Relaxed surfaces of Cu3Sn (Cmcm)

Miller indices refer to the conventional cell with roughly a = 5.5 Å, b = 47.8 Å, c = 4.3 Å. A slab's termination, or an adsorbate's site, needn't be the most stable one. Unless it was free, the lattice is the bulk crystal's, which may come from another functional.

A (150) slab (90 Cu and 30 Sn atoms), relaxed in r2SCAN:
120
Lattice="4.2739 0 0 0 27.5952 0 0 0 27.1586" pbc="T T F"
Sn 1.068 5.419 7.057
Sn 1.068 16.47 7.174
Sn 1.068 27.562 7.195
Cu 1.068 2.724 7.5
Cu 1.068 8.144 7.498
Cu 1.068 11.144 7.452
Cu 1.068 19.242 7.543
Cu 1.068 22.221 7.487
Cu 1.068 13.769 7.557
Cu 1.068 24.85 7.57
Sn 3.205 9.639 7.692
Sn 3.205 20.72 7.768
Cu 3.205 6.844 7.982
Cu 3.205 17.95 8.041
Cu 3.205 1.454 8.089
Cu 3.205 4.02 8.07
Cu 3.205 12.436 8.057
Cu 3.205 15.042 8.113
Cu 3.205 23.518 8.084
Cu 3.205 26.106 8.129
Cu 1.068 6.813 9.542
Cu 1.068 1.445 9.586
Cu 1.068 4.056 9.578
Cu 1.068 9.562 9.616
Cu 1.068 17.945 9.597
Cu 1.068 15.159 9.691
Cu 1.068 20.647 9.688
Cu 1.068 26.252 9.699
Sn 1.068 12.34 9.757
Sn 1.068 23.428 9.784
Cu 3.205 8.254 10.183
Cu 3.205 2.747 10.316
Cu 3.205 19.341 10.289
Sn 3.205 0.026 10.419
Sn 3.205 5.478 10.374
Cu 3.205 10.759 10.409
Cu 3.205 13.851 10.401
Sn 3.205 16.56 10.38
Cu 3.205 21.855 10.447
Cu 3.205 24.925 10.435
Sn 1.068 8.163 11.91
Cu 1.068 13.933 11.931
Sn 1.068 2.702 12.011
Sn 1.068 19.223 11.997
Cu 1.068 25.031 11.956
Cu 1.068 5.451 12.135
Cu 1.068 10.852 12.052
Cu 1.068 16.489 12.11
Cu 1.068 21.942 12.079
Cu 1.068 27.571 12.163
Cu 3.205 9.577 12.72
Sn 3.205 12.365 12.692
Cu 3.205 15.16 12.741
Sn 3.205 23.448 12.735
Cu 3.205 4.14 12.834
Cu 3.205 6.708 12.834
Cu 3.205 17.77 12.844
Cu 3.205 20.674 12.761
Cu 3.205 26.247 12.782
Cu 3.205 1.288 12.873
Cu 1.068 4.181 14.324
Cu 1.068 6.749 14.324
Cu 1.068 9.601 14.285
Cu 1.068 20.715 14.315
Cu 1.068 1.313 14.438
Cu 1.068 12.237 14.377
Sn 1.068 15.037 14.424
Cu 1.068 17.81 14.397
Cu 1.068 23.324 14.418
Sn 1.068 26.119 14.467
Cu 3.205 5.438 15.024
Cu 3.205 10.913 14.995
Cu 3.205 21.995 15.048
Cu 3.205 0.037 15.106
Sn 3.205 8.187 15.147
Cu 3.205 16.543 15.08
Sn 3.205 2.726 15.249
Cu 3.205 13.453 15.202
Sn 3.205 19.261 15.161
Cu 3.205 24.551 15.228
Cu 1.068 0.13 16.749
Sn 1.068 10.863 16.74
Cu 1.068 13.559 16.723
Cu 1.068 16.629 16.712
Sn 1.068 5.411 16.785
Cu 1.068 8.142 16.843
Sn 1.068 21.924 16.778
Cu 1.068 24.634 16.758
Cu 1.068 19.143 16.87
Cu 1.068 2.635 16.975
Sn 3.205 15.056 17.375
Sn 3.205 26.144 17.401
Cu 3.205 1.327 17.543
Cu 3.205 12.233 17.459
Cu 3.205 17.837 17.471
Cu 3.205 23.325 17.468
Cu 3.205 4.076 17.617
Cu 3.205 6.833 17.581
Cu 3.205 9.444 17.573
Cu 3.205 20.54 17.562
Cu 1.068 12.378 19.03
Cu 1.068 23.442 19.045
Cu 1.068 6.87 19.089
Cu 1.068 9.435 19.069
Cu 1.068 14.966 19.075
Cu 1.068 20.535 19.117
Cu 1.068 26.048 19.102
Cu 1.068 4.045 19.177
Sn 1.068 17.764 19.391
Sn 1.068 1.25 19.466
Cu 3.205 13.634 19.588
Cu 3.205 19.242 19.615
Cu 3.205 24.716 19.602
Cu 3.205 2.745 19.661
Cu 3.205 8.165 19.659
Cu 3.205 16.263 19.672
Cu 3.205 27.34 19.707
Sn 3.205 10.923 19.963
Sn 3.205 22.014 19.984
Sn 3.205 5.47 20.101

A (021) slab (90 Cu and 30 Sn atoms), relaxed in r2SCAN with the first 44 atoms held:
120
Lattice="5.4817 0 0 2.7408 24.3302 0 0 0 26.8296" pbc="T T F"
Sn 5.482 16.677 11.232
Cu 5.482 5.16 11.347
Cu 2.741 16.918 11.275
Sn 2.741 5.401 11.39
Cu 4.144 19.039 11.653
Cu 6.819 19.039 11.653
Cu 1.393 7.761 11.812
Cu 4.089 7.761 11.812
Sn 5.482 21.413 12.077
Cu 2.741 21.594 12.109
Cu 5.482 9.887 12.191
Sn 2.741 10.116 12.232
Cu 4.039 23.754 12.495
Cu 6.925 23.754 12.495
Cu 4.092 12.48 12.653
Cu 6.871 12.48 12.653
Sn 5.482 1.817 12.922
Cu 2.741 1.964 12.948
Cu 5.482 14.616 13.035
Sn 2.741 14.828 13.073
Cu 1.362 4.134 13.335
Cu 4.12 4.134 13.335
Cu 4.103 17.193 13.495
Cu 6.861 17.193 13.495
Sn 5.482 6.499 13.757
Cu 2.741 6.711 13.795
Cu 5.482 19.363 13.882
Sn 2.741 19.51 13.908
Cu 1.351 8.848 14.176
Cu 4.131 8.848 14.176
Cu 4.039 21.903 14.335
Cu 6.925 21.903 14.335
Sn 5.482 11.211 14.598
Cu 2.741 11.44 14.639
Cu 2.741 24.063 14.72
Sn 5.482 24.244 14.753
Cu 4.134 13.566 15.018
Cu 6.83 13.566 15.018
Cu 1.403 2.288 15.176
Cu 4.078 2.288 15.176
Sn 5.482 15.926 15.439
Cu 2.741 16.167 15.482
Cu 5.482 4.41 15.555
Sn 2.741 4.65 15.598
Sn 2.741 5.563 6.878
Cu 5.482 5.622 7.242
Cu 1.329 7.739 7.333
Cu 4.154 7.739 7.334
Sn 2.741 9.898 7.382
Cu 5.482 9.838 7.845
Sn 5.481 22.381 7.919
Cu 1.352 11.941 8.196
Cu 4.13 11.941 8.197
Sn 2.741 14.184 8.243
Cu 2.741 22.432 8.243
Cu 1.327 0.359 8.335
Cu 4.154 0.358 8.334
Sn 5.481 2.712 8.343
Cu 5.482 14.12 8.639
Cu 2.74 2.714 8.7
Cu 4.123 16.271 9.025
Cu 6.841 16.271 9.026
Sn 2.741 18.53 8.998
Cu 1.416 4.899 9.138
Cu 4.065 4.898 9.138
Cu 5.482 18.517 9.344
Cu 2.741 7.378 9.479
Sn 5.482 7.307 9.559
Cu 4.145 20.624 9.631
Cu 6.82 20.624 9.633
Cu 1.447 9.649 9.926
Cu 4.034 9.649 9.925
Cu 4.011 22.924 10.234
Cu 6.952 22.924 10.234
Sn 5.482 11.958 10.423
Cu 2.741 12.125 10.391
Cu 5.481 0.756 10.512
Sn 2.74 0.777 10.56
Cu 4.065 14.335 10.788
Cu 6.898 14.335 10.789
Cu 1.322 3.046 10.906
Cu 4.159 3.045 10.907
Cu 4.063 18.282 15.923
Cu 6.901 18.281 15.924
Cu 1.324 6.992 16.041
Cu 4.158 6.992 16.041
Sn 5.482 20.55 16.27
Cu 2.741 20.572 16.318
Cu 5.482 9.202 16.439
Sn 2.741 9.369 16.407
Cu 4.011 22.733 16.595
Cu 6.953 22.733 16.595
Cu 4.189 11.678 16.904
Cu 6.775 11.678 16.904
Cu 1.402 0.703 17.196
Cu 4.077 0.703 17.198
Sn 2.741 14.02 17.271
Cu 5.481 13.949 17.351
Cu 2.74 2.81 17.485
Cu 4.157 16.429 17.691
Cu 6.806 16.428 17.691
Sn 5.481 2.797 17.832
Cu 1.381 5.056 17.803
Cu 4.099 5.056 17.804
Cu 5.482 18.613 18.129
Cu 2.74 7.207 18.19
Sn 2.741 18.615 18.486
Cu 4.069 20.969 18.495
Cu 6.895 20.968 18.495
Sn 5.482 7.143 18.586
Cu 1.389 9.386 18.634
Cu 4.093 9.386 18.633
Cu 2.741 23.226 18.587
Sn 5.482 23.277 18.911
Cu 2.74 11.489 18.985
Sn 5.481 11.429 19.447
Cu 4.069 13.588 19.496
Cu 6.894 13.588 19.496
Cu 2.74 15.705 19.588
Sn 5.481 15.764 19.951

A (151) slab (120 Cu and 40 Sn atoms), relaxed in r2SCAN:
160
Lattice="6.9509 0 0 3.0943 25.3908 0 0 0 26.5304" pbc="T T F"
Sn 2.546 5.547 7.082
Sn 5.156 15.689 7.109
Cu 1.516 7.943 7.438
Cu 4.11 18.088 7.448
Cu 4.528 0.813 7.474
Cu 3.604 3.155 7.468
Cu 7.145 10.95 7.487
Cu 6.234 13.302 7.493
Cu 2.882 20.928 7.486
Cu 8.88 23.244 7.487
Sn 5.911 8.626 7.945
Sn 8.5 18.675 7.931
Sn 6.339 23.902 7.941
Cu 1.187 3.527 8.308
Cu 3.813 13.674 8.328
Sn 6.852 0.067 8.416
Cu 2.322 1.159 8.387
Cu 7.152 6.084 8.362
Cu 4.933 11.305 8.386
Cu 2.82 16.232 8.406
Sn 2.51 10.17 8.451
Sn 5.178 20.248 8.483
Cu 7.636 21.36 8.455
Cu 3.614 7.511 8.728
Cu 4.019 22.807 8.728
Cu 5.699 2.528 8.802
Cu 4.617 5.156 8.806
Cu 8.329 12.658 8.806
Cu 7.236 15.309 8.839
Cu 6.21 17.637 8.771
Cu 1.1 8.022 9.845
Cu 4.388 0.392 9.905
Cu 2.24 5.597 9.874
Cu 7.017 10.561 9.918
Cu 4.849 15.74 9.901
Cu 3.712 18.215 9.879
Cu 2.66 20.71 9.898
Cu 8.502 23.255 9.872
Sn 3.259 3.055 10.023
Sn 5.884 13.203 10.044
Cu 5.657 7.031 10.235
Cu 5.028 24.797 10.246
Cu 0.815 1.834 10.284
Sn 6.706 4.448 10.347
Cu 4.569 9.603 10.26
Cu 3.437 11.982 10.296
Cu 8.275 17.191 10.275
Cu 7.183 19.733 10.301
Cu 6.109 22.199 10.251
Sn 2.376 14.573 10.365
Cu 2.187 10.033 11.327
Cu 4.848 20.194 11.345
Cu 9.598 25.256 11.291
Cu 5.417 2.199 11.37
Sn 3.243 7.513 11.418
Cu 8.044 12.364 11.392
Sn 3.682 22.705 11.4
Cu 4.335 5.042 11.488
Cu 6.972 15.207 11.518
Sn 5.841 17.649 11.455
Cu 8.1 21.594 11.792
Cu 2.977 1.207 11.897
Cu 7.729 6.434 11.884
Sn 6.652 8.914 11.945
Cu 5.606 11.374 11.927
Cu 3.369 16.59 11.88
Cu 1.871 4.175 12.035
Sn 2.338 19.105 11.985
Sn 7.097 24.13 11.95
Cu 4.498 14.341 12.066
Cu 5.81 21.935 12.934
Cu 4.669 24.719 12.915
Sn 0.609 1.898 12.995
Cu 5.372 6.772 12.99
Cu 4.23 9.477 12.955
Sn 3.239 12.054 13.015
Cu 7.996 16.979 13.018
Cu 6.841 19.66 12.977
Cu 6.433 4.438 13.066
Cu 2.103 14.619 13.091
Cu 5.144 0.705 13.439
Sn 4.008 3.269 13.515
Cu 1.875 8.552 13.541
Cu 7.765 10.886 13.464
Sn 6.638 13.426 13.536
Cu 9.296 23.736 13.512
Cu 3.017 5.847 13.576
Cu 5.672 15.995 13.615
Cu 4.531 18.779 13.596
Cu 3.5 21.055 13.553
Cu 2.749 0.983 14.465
Cu 5.375 11.149 14.495
Sn 8.003 21.609 14.546
Cu 1.641 3.95 14.604
Sn 7.545 6.41 14.586
Cu 6.469 8.89 14.646
Cu 4.27 14.117 14.633
Sn 3.244 16.584 14.58
Cu 9.192 19.12 14.739
Cu 6.972 24.124 14.651
Cu 0.275 0.116 15.012
Cu 2.912 10.282 15.043
Cu 6.154 2.96 15.138
Sn 4.003 7.811 15.112
Sn 6.659 18.01 15.131
Sn 4.5 23.066 15.076
Cu 5.059 5.291 15.204
Cu 1.83 13.125 15.16
Cu 7.694 15.458 15.24
Cu 5.493 20.521 15.186
Sn 4.871 0.751 16.165
Cu 3.81 3.342 16.235
Sn 7.491 10.876 16.183
Cu 6.432 13.49 16.247
Cu 3.158 20.981 16.23
Cu 2.678 5.721 16.27
Cu 1.59 8.293 16.295
Cu 5.313 15.917 16.285
Cu 4.232 18.516 16.279
Cu 9.017 23.524 16.256
Sn 1.362 2.121 16.486
Sn 3.988 12.269 16.507
Cu 7.181 4.762 16.613
Cu 2.859 14.932 16.625
Cu 7.681 20.005 16.632
Cu 5.492 24.975 16.629
Cu 6.147 7.302 16.685
Cu 5.006 9.726 16.656
Cu 8.79 17.459 16.658
Cu 6.629 22.499 16.651
Cu 0.01 0.014 17.692
Cu 5.869 2.665 17.725
Cu 2.63 10.168 17.724
Cu 8.498 12.796 17.729
Cu 3.633 7.813 17.803
Cu 6.322 17.908 17.803
Cu 4.131 23.078 17.76
Sn 5.163 20.466 18.047
Cu 2.314 4.019 18.145
Sn 4.736 5.154 18.079
Cu 4.924 14.164 18.144
Sn 7.345 15.257 18.114
Cu 2.705 19.355 18.076
Cu 7.521 24.483 18.125
Cu 3.433 1.65 18.202
Cu 7.045 9.24 18.168
Cu 6.06 11.797 18.222
Sn 1.336 6.697 18.586
Sn 4.002 16.813 18.589
Sn 8.792 22.039 18.599
Cu 1.013 2.022 19.038
Cu 7.053 4.374 19.043
Cu 8.412 17.471 19.043
Cu 7.459 19.786 19.045
Cu 5.73 7.381 19.092
Cu 3.643 12.169 19.062
Cu 2.719 14.511 19.056
Cu 6.231 22.627 19.082
Sn 4.701 9.777 19.448
Sn 5.185 25.025 19.422

A (191) slab (120 Cu and 40 Sn atoms), relaxed in r2SCAN with the first 62 atoms held:
160
Lattice="6.9509 0 0 1.3993 28.3503 0 0 0 25.905" pbc="T T F"
Sn 6.59 1.359 10.843
Cu 3.788 15.545 10.825
Cu 4.047 20.36 10.906
Cu 4.177 0.155 11.061
Sn 5.361 23.863 11.129
Cu 1.243 9.661 11.165
Cu 1.419 14.483 11.174
Cu 2.951 22.651 11.346
Cu 5.516 3.837 11.42
Sn 5.742 8.491 11.369
Sn 2.733 18.013 11.415
Sn 3.114 2.623 11.643
Cu 7.283 16.799 11.637
Sn 7.056 12.145 11.688
Cu 4.296 26.335 11.712
Cu 4.428 6.153 11.883
Cu 4.604 10.975 11.892
Sn 1.886 25.124 11.928
Cu 1.67 20.481 11.997
Cu 1.8 0.276 12.151
Cu 2.06 5.091 12.232
Sn 6.209 19.277 12.215
Cu 6.001 14.622 12.284
Cu 7.523 22.764 12.429
Cu 3.29 8.807 12.514
Sn 3.581 13.456 12.518
Cu 7.774 27.589 12.508
Cu 4.895 16.904 12.707
Cu 0.713 2.941 12.835
Cu 5.143 21.737 12.79
Cu 0.953 7.745 12.891
Cu 2.267 11.088 13.014
Cu 2.507 15.892 13.07
Cu 6.427 25.446 13.116
Cu 5.276 1.928 13.198
Sn 6.59 5.377 13.387
Cu 6.88 10.026 13.391
Cu 3.796 19.594 13.397
Cu 4.047 24.419 13.476
Cu 4.169 4.211 13.621
Cu 1.16 13.742 13.673
Sn 5.361 27.906 13.69
Cu 1.419 18.557 13.754
Cu 2.949 26.702 13.908
Cu 5.566 7.858 14.013
Cu 5.742 12.68 14.022
Sn 2.733 22.059 13.977
Sn 3.114 6.688 14.217
Cu 7.274 20.848 14.193
Cu 2.888 2.034 14.268
Sn 7.056 16.21 14.262
Sn 0.486 0.82 14.491
Sn 4.428 10.342 14.536
Cu 4.655 14.996 14.485
Cu 1.668 24.532 14.559
Cu 1.8 4.35 14.731
Cu 1.976 9.172 14.74
Cu 5.993 18.678 14.844
Sn 6.209 23.321 14.776
Cu 7.523 26.823 14.999
Cu 6.383 3.287 15.08
Sn 3.581 17.474 15.063
Sn 4.835 9.049 7.466
Cu 6.179 11.336 7.492
Cu 6.029 6.675 7.575
Cu 3.319 0.838 7.744
Cu 3.622 5.682 7.74
Sn 2.329 3.313 7.832
Cu 5.2 13.546 7.958
Cu 2.111 23.308 8.048
Cu 2.385 28.079 8.023
Cu 2.532 7.896 8.12
Sn 8.009 25.765 8.111
Sn 1.533 10.353 8.296
Cu 6.444 17.515 8.284
Cu 6.708 22.244 8.315
Cu 6.993 1.969 8.352
Sn 5.86 4.3 8.449
Sn 5.349 19.935 8.405
Cu 3.964 11.477 8.487
Cu 4.107 16.333 8.511
Cu 1.257 5.717 8.561
Sn 2.694 14.053 8.615
Cu 5.722 24.482 8.633
Sn 4.651 26.867 8.846
Cu 6.97 28.225 8.844
Cu 3.1 18.586 8.89
Cu 7.122 8.195 9.091
Cu 7.365 12.785 9.097
Sn 2.027 20.989 9.129
Cu 4.338 22.375 9.139
Cu 4.52 2.224 9.337
Cu 1.731 16.539 9.393
Cu 4.599 7.103 9.476
Sn 6.337 15.27 9.532
Cu 3.286 24.734 9.608
Cu 2.063 1.141 9.757
Cu 5.988 10.558 9.768
Cu 7.601 18.886 9.904
Cu 3.476 4.708 10.026
Cu 3.559 9.553 10.046
Cu 7.777 23.651 10.044
Cu 0.972 3.764 10.296
Cu 4.911 12.962 10.292
Cu 5.142 17.791 10.303
Cu 2.208 27.189 10.321
Cu 2.521 11.88 10.493
Cu 6.65 5.966 10.59
Sn 2.196 7.144 10.603
Cu 6.521 21.334 10.602
Cu 6.705 26.251 10.58
Sn 1.024 11.689 15.302
Cu 3.52 12.867 15.315
Cu 4.864 20.932 15.325
Cu 5.049 25.85 15.303
Cu 0.699 6.953 15.412
Cu 5.029 1.042 15.602
Cu 5.26 5.87 15.613
Cu 2.247 15.069 15.609
Cu 2.411 19.994 15.584
Cu 6.612 9.28 15.859
Cu 6.695 14.125 15.879
Cu 3.792 23.532 15.861
Cu 3.969 28.297 16.001
Cu 4.183 8.275 16.137
Cu 1.157 17.692 16.148
Cu 1.333 22.449 16.297
Sn 3.833 3.563 16.373
Cu 5.571 11.73 16.429
Cu 1.489 2.294 16.512
Cu 5.651 16.609 16.568
Cu 2.805 6.047 16.808
Cu 3.049 10.638 16.814
Cu 7.231 24.808 16.766
Sn 2.592 26.194 16.776
Cu 0.12 0.247 17.015
Cu 4.599 18.958 17.062
Sn 6.919 20.316 17.059
Sn 0.526 4.78 17.29
Cu 1.963 13.116 17.344
Cu 5.847 22.701 17.272
Cu 6.063 2.5 17.394
Cu 6.206 7.356 17.418
Sn 4.311 14.533 17.456
Sn 6.221 27.248 17.5
Cu 3.726 1.318 17.621
Sn 1.686 8.48 17.61
Cu 3.177 16.864 17.553
Cu 4.862 24.939 17.59
Cu 0.687 10.937 17.785
Sn 3.561 21.418 17.795
Cu 4.97 5.287 17.947
Cu 2.234 19.104 17.882
Cu 2.508 23.875 17.858
Sn 0.89 15.52 18.073
Cu 6.549 13.151 18.165
Cu 6.851 17.995 18.161
Cu 4.141 12.158 18.33
Cu 3.991 7.497 18.413
Sn 5.335 9.784 18.439

A (0 10 1) slab (120 Cu and 40 Sn atoms), relaxed in r2SCAN:
160
Lattice="5.4817 0 0 2.7408 32.0991 0 0 0 26.4408" pbc="T T F"
Cu 1.416 15.322 7.448
Cu 4.066 15.323 7.448
Cu 4.069 21.739 7.421
Cu 6.895 21.739 7.421
Cu 4.047 28.206 7.436
Cu 6.915 28.206 7.435
Cu 1.466 2.502 7.467
Cu 4.015 2.503 7.466
Cu 1.405 8.906 7.463
Cu 4.076 8.906 7.462
Sn 2.741 19.548 7.843
Sn 5.481 0.362 7.935
Sn 2.74 6.717 7.878
Sn 2.741 13.125 7.855
Sn 2.74 25.995 7.851
Cu 5.481 13.513 8.436
Cu 5.481 19.926 8.413
Sn 5.482 23.654 8.45
Cu 5.481 26.372 8.376
Cu 2.741 0.683 8.474
Sn 5.482 4.388 8.536
Cu 5.481 7.089 8.454
Sn 5.481 10.805 8.538
Sn 5.482 17.222 8.513
Sn 5.482 30.092 8.456
Cu 2.741 4.209 8.734
Cu 2.741 10.624 8.714
Cu 2.741 17.046 8.7
Cu 2.741 23.467 8.671
Cu 2.741 29.934 8.744
Cu 4.057 21.455 9.836
Cu 6.907 21.454 9.836
Cu 4.065 27.881 9.841
Cu 6.898 27.881 9.84
Cu 1.341 2.215 9.907
Cu 4.141 2.215 9.907
Cu 1.428 8.613 9.882
Cu 4.053 8.613 9.881
Cu 1.427 15.037 9.864
Cu 4.055 15.038 9.864
Cu 4.054 18.873 10.239
Cu 6.909 18.872 10.239
Cu 4.074 25.282 10.202
Cu 6.888 25.281 10.201
Cu 1.426 6.023 10.271
Cu 4.055 6.023 10.271
Cu 1.429 12.456 10.257
Cu 4.052 12.456 10.257
Cu 4.129 31.687 10.285
Cu 6.833 31.687 10.285
Cu 5.481 10.469 11.339
Cu 5.482 16.891 11.321
Cu 5.482 23.295 11.262
Cu 5.482 29.685 11.277
Sn 2.741 3.931 11.409
Cu 5.481 4.066 11.377
Sn 2.741 10.373 11.397
Sn 2.741 16.798 11.385
Sn 2.741 23.21 11.355
Sn 2.74 29.61 11.41
Cu 2.741 1.164 11.79
Cu 2.74 14.031 11.844
Cu 2.741 20.446 11.82
Cu 2.74 26.821 11.764
Cu 2.74 7.598 11.856
Sn 5.481 7.706 11.909
Sn 5.481 14.134 11.894
Sn 5.482 20.554 11.875
Sn 5.482 26.962 11.884
Sn 5.482 1.292 11.995
Cu 1.384 5.652 12.949
Cu 4.097 5.652 12.949
Cu 1.38 12.074 12.928
Cu 4.101 12.075 12.928
Cu 4.103 18.5 12.916
Cu 6.86 18.499 12.916
Cu 4.114 24.895 12.876
Cu 6.849 24.895 12.876
Cu 4.24 31.299 12.909
Cu 6.723 31.299 12.91
Cu 1.363 9.51 13.525
Cu 4.119 9.51 13.525
Cu 1.361 15.935 13.513
Cu 4.121 15.935 13.513
Cu 4.126 22.357 13.491
Cu 6.838 22.358 13.492
Cu 4.24 28.81 13.531
Cu 6.723 28.81 13.532
Cu 1.374 3.115 13.565
Cu 4.108 3.115 13.565
Sn 2.741 26.718 14.446
Sn 2.741 13.876 14.547
Sn 2.741 20.304 14.532
Sn 2.741 1.047 14.557
Sn 2.741 7.456 14.566
Cu 5.482 7.563 14.621
Cu 5.482 13.979 14.597
Cu 5.482 20.412 14.585
Cu 5.482 1.189 14.677
Cu 5.482 26.845 14.651
Sn 5.482 17.637 15.044
Sn 5.481 24.079 15.032
Sn 2.741 30.499 15.031
Sn 5.482 4.8 15.086
Cu 2.741 11.118 15.12
Sn 5.482 11.212 15.055
Cu 2.741 17.541 15.102
Cu 2.741 23.944 15.064
Cu 2.741 4.714 15.178
Cu 5.482 30.424 15.163
Cu 1.334 2.728 16.24
Cu 4.148 2.728 16.239
Cu 1.314 9.137 16.201
Cu 4.168 9.137 16.202
Cu 4.171 15.553 16.184
Cu 6.794 15.554 16.183
Cu 4.168 21.986 16.169
Cu 6.797 21.987 16.17
Cu 4.13 28.422 16.156
Cu 6.834 28.422 16.156
Cu 4.082 25.795 16.534
Cu 6.881 25.794 16.534
Cu 1.324 0.129 16.601
Cu 4.157 0.129 16.6
Cu 1.316 6.556 16.605
Cu 4.166 6.555 16.605
Cu 1.313 12.972 16.577
Cu 4.168 12.972 16.577
Cu 4.17 19.397 16.559
Cu 6.794 19.396 16.559
Cu 5.481 10.964 17.741
Cu 5.482 17.386 17.726
Cu 5.482 23.801 17.707
Cu 2.741 30.175 17.697
Cu 5.482 4.543 17.77
Sn 2.741 10.788 17.927
Sn 2.741 17.205 17.903
Sn 2.741 23.622 17.905
Sn 2.741 4.356 17.991
Cu 2.741 8.084 18.028
Cu 2.741 14.497 18.005
Cu 2.741 20.921 17.987
Cu 5.482 27.327 17.967
Sn 5.482 30.017 17.985
Cu 2.741 1.638 18.064
Sn 2.741 27.648 18.506
Sn 5.482 2.015 18.59
Sn 5.482 8.462 18.598
Sn 5.482 14.884 18.585
Sn 5.482 21.292 18.563
Cu 1.328 6.271 19.02
Cu 4.154 6.271 19.02
Cu 1.325 12.687 18.993
Cu 4.156 12.687 18.993
Cu 4.147 19.104 18.978
Cu 6.817 19.103 18.978
Cu 4.207 25.507 18.975
Cu 6.756 25.507 18.974
Cu 4.048 31.903 19.006
Cu 6.916 31.903 19.005

A (1 11 1) slab (120 Cu and 40 Sn atoms), relaxed in r2SCAN with the first 66 atoms held:
160
Lattice="6.9509 0 0 -2.9237 30.2877 0 0 0 25.3592" pbc="T T F"
Cu 1.646 6.317 10.621
Sn 3.666 21.455 10.624
Cu 0.657 29.702 10.613
Cu 1.264 20.226 10.731
Cu 6.209 5.275 10.887
Cu 4.223 12.187 10.853
Sn -0.657 27.306 10.89
Cu 3.884 26.08 10.991
Cu 1.886 11.094 11.129
Sn 4.895 2.866 11.154
Cu -0.017 17.998 11.17
Cu 2.482 1.647 11.258
Sn 4.514 16.815 11.294
Sn 0.572 8.69 11.4
Cu 2.603 23.858 11.436
Cu 5.102 7.507 11.523
Sn 0.191 22.638 11.54
Cu 3.2 14.411 11.565
Cu -1.723 29.713 11.702
Cu 0.862 13.318 11.841
Cu -1.123 20.23 11.807
Sn 2.818 28.487 11.804
Cu 3.821 5.279 11.962
Sn 1.419 4.05 12.07
Cu 3.44 19.188 12.072
Cu 1.505 26.091 12.08
Sn 4.047 9.917 12.349
Cu -0.452 11.101 12.256
Cu -0.875 25.034 12.343
Cu 0.105 1.665 12.355
Cu 2.093 16.991 12.471
Cu 4.679 0.598 12.613
Cu 2.733 7.541 12.641
Cu -0.276 15.901 12.718
Cu 4.729 22.844 12.746
Cu 0.365 6.451 12.888
Sn 5.361 13.525 13.01
Cu 2.352 21.777 13.004
Cu 0.409 28.696 13.016
Cu 2.909 12.341 13.103
Cu 5.969 4.254 13.287
Sn 1.038 19.392 13.289
Cu -1.971 27.639 13.279
Cu -1.363 18.163 13.397
Cu 1.595 10.124 13.518
Cu 3.581 3.212 13.552
Sn 3.666 25.243 13.555
Cu 1.256 24.017 13.657
Sn 2.267 0.804 13.82
Cu -0.742 9.031 13.794
Cu 4.306 15.935 13.836
Cu 3.881 29.872 13.924
Sn 1.886 14.752 13.96
Sn 4.895 6.627 14.065
Cu -0.025 21.795 14.101
Cu 2.474 5.444 14.189
Cu 0.572 12.348 14.23
Sn 4.514 20.575 14.205
Cu 2.6 27.65 14.368
Cu 5.185 11.255 14.506
Cu 3.2 18.167 14.472
Sn 0.191 26.424 14.469
Cu 1.193 3.216 14.628
Sn 5.742 1.987 14.735
Cu 0.812 17.125 14.738
Cu -1.123 24.028 14.746
Cu 0.397 21.181 7.507
Sn 3.631 17.758 7.587
Cu 4.981 20.081 7.666
Sn -0.642 23.633 7.795
Cu 3.035 27.061 7.761
Cu 0.68 25.962 7.927
Cu 1.644 2.632 8.035
Cu 1.391 16.429 8.054
Sn 1.988 29.497 8.086
Cu 6.235 1.539 8.206
Cu 4.022 22.29 8.189
Sn 0.593 5.067 8.337
Cu 4.327 8.491 8.327
Sn 0.294 18.755 8.347
Cu 1.931 7.423 8.451
Sn 3.217 10.893 8.537
Cu -0.105 14.367 8.45
Cu 2.616 20.157 8.503
Cu -0.297 28.16 8.462
Sn 2.947 24.649 8.619
Cu 5.252 3.733 8.734
Cu 4.549 13.261 8.66
Cu -1.683 26.017 8.754
Sn 1.547 0.221 8.894
Cu -1.132 16.579 8.876
Cu 3.868 1.576 9.029
Cu 0.914 9.598 8.995
Cu 3.521 15.479 9.129
Sn 4.162 6.081 9.185
Cu 1.583 22.464 9.192
Cu -0.455 7.425 9.279
Sn -0.149 11.955 9.396
Cu -0.872 21.331 9.52
Cu -2.733 28.315 9.458
Cu 2.235 13.213 9.595
Cu 2.817 3.887 9.736
Cu 1.76 27.185 9.788
Cu 4.829 18.977 9.86
Cu 5.446 9.797 10.042
Cu 0.361 2.761 10.058
Cu 2.364 18.042 10.072
Cu 0.516 24.835 10.123
Cu 2.994 8.647 10.321
Cu -1.941 23.883 10.296
Cu 6.056 0.405 10.399
Sn 1.094 15.584 10.424
Cu 5.53 14.482 10.524
Cu 3.879 8.96 14.835
Sn 1.364 7.858 14.935
Cu -0.537 14.795 15.038
Cu 3.352 23.037 14.96
Cu 1.474 29.847 15.063
Cu -0.982 28.895 15.236
Cu 0.093 5.4 15.287
Cu 3.962 13.645 15.317
Cu 2.096 20.681 15.302
Cu 4.579 4.465 15.5
Cu -0.36 19.555 15.623
Cu -2.226 26.545 15.572
Cu 3.329 2.111 15.839
Cu 0.222 10.229 15.764
Cu 2.267 25.415 15.901
Sn 2.607 11.487 15.963
Cu 2.913 16.017 16.08
Cu 0.875 0.978 16.167
Cu 5.887 7.963 16.23
Sn 5.246 17.361 16.174
Cu -1.411 21.866 16.33
Cu 1.543 13.844 16.364
Cu 3.589 6.863 16.483
Sn 0.911 23.221 16.465
Cu 4.156 19.709 16.625
Cu 1.217 27.713 16.605
Cu 4.859 10.181 16.699
Sn 3.537 29.08 16.74
Sn -0.759 12.549 16.822
Cu -0.159 3.285 16.856
Cu 2.563 9.075 16.909
Cu 0.527 16.019 16.908
Cu -0.17 25.57 16.897
Sn 2.163 4.687 17.012
Cu 5.081 14.951 17.032
Sn 1.865 18.375 17.022
Cu 5.386 1.152 17.17
Cu 3.173 21.903 17.154
Cu 1.067 7.013 17.305
Cu 0.814 20.81 17.324
Sn 4.496 24.233 17.274
Cu -1.146 27.767 17.432
Cu 3.449 26.668 17.598
Sn 0.176 30.097 17.564
Cu 4.428 3.361 17.693
Sn 5.777 5.684 17.772
Cu 2.06 2.261 17.852
